NiCu3Al6 (P3m1)

The starting structure is a guess, made by putting other elements into another crystal's structure, and relaxing or resizing it with learned potentials.

How was it computed?
r2SCAN: meta-GGA DFT (VASP), gave the structure
PBEsol: plane-wave DFT (VASP), relaxed for itself
PET-OMat-S: machine-learned potential, relaxed for itself

Computing times, on virtual CPUs of a shared Intel Xeon server
Method | k-points | One run
r2SCAN (VASP) | 9×9×3 | not given
r2SCAN (GPAW) | 9×9×3 | 96 s on 8 CPUs
PBEsol (VASP) | 9×9×3 | not given
MS-PBEl (VASP) | 9×9×3 | not given
PET-OMat-S | n/a | under 1 s on 1 CPU
One run is the wall time to compute the 10-atom cell from scratch, at fixed geometry with those k-points, plus any analysis of its bands, orbitals and charges, which differs between methods.

The properties listed below are for a state with no moment on Ni. The density of states is a broadened average over interpolated bands, and can be 20% or more from the value at the Fermi level itself.

What does the calculation predict?
Property | Method and value
Formation energy (eV/atom) | r2SCAN gives −0.330, PBEsol gives −0.305, PET-OMat-S gives −0.307
Volume per atom (Å³) | r2SCAN gives 14.24, PBEsol gives 14.23, PET-OMat-S gives 14.53
Bulk modulus (GPa) | PBEsol gives 122, PET-OMat-S gives 112
Density of states at E_F (states/eV per atom) | r2SCAN gives 0.25, PBEsol gives 0.27

It has no band gap in r2SCAN, and the states at the Fermi level are mainly Cu d, Ni d and Al p. The force field EAM disagrees on the volume per atom, giving 15.91 Å³.

What is known of its stability?
At 0 K, PBEsol finds no imaginary vibration at the zone centre.

Where are the atoms?
The crystal is trigonal (P3m1). Its primitive cell in fractional coordinates:
a, b, c = 4.089, 4.089, 9.83 Å; α, β, γ = 90°, 90°, 120°
Al 0 0 0.245
Al 0 0 0.7557
Al 0.3333 0.6667 0.3951
Al 0.3333 0.6667 0.8998
Al 0.6667 0.3333 0.0551
Al 0.6667 0.3333 0.5752
Ni 0 0 0.999
Cu 0 0 0.4959
Cu 0.3333 0.6667 0.1486
Cu 0.3333 0.6667 0.6501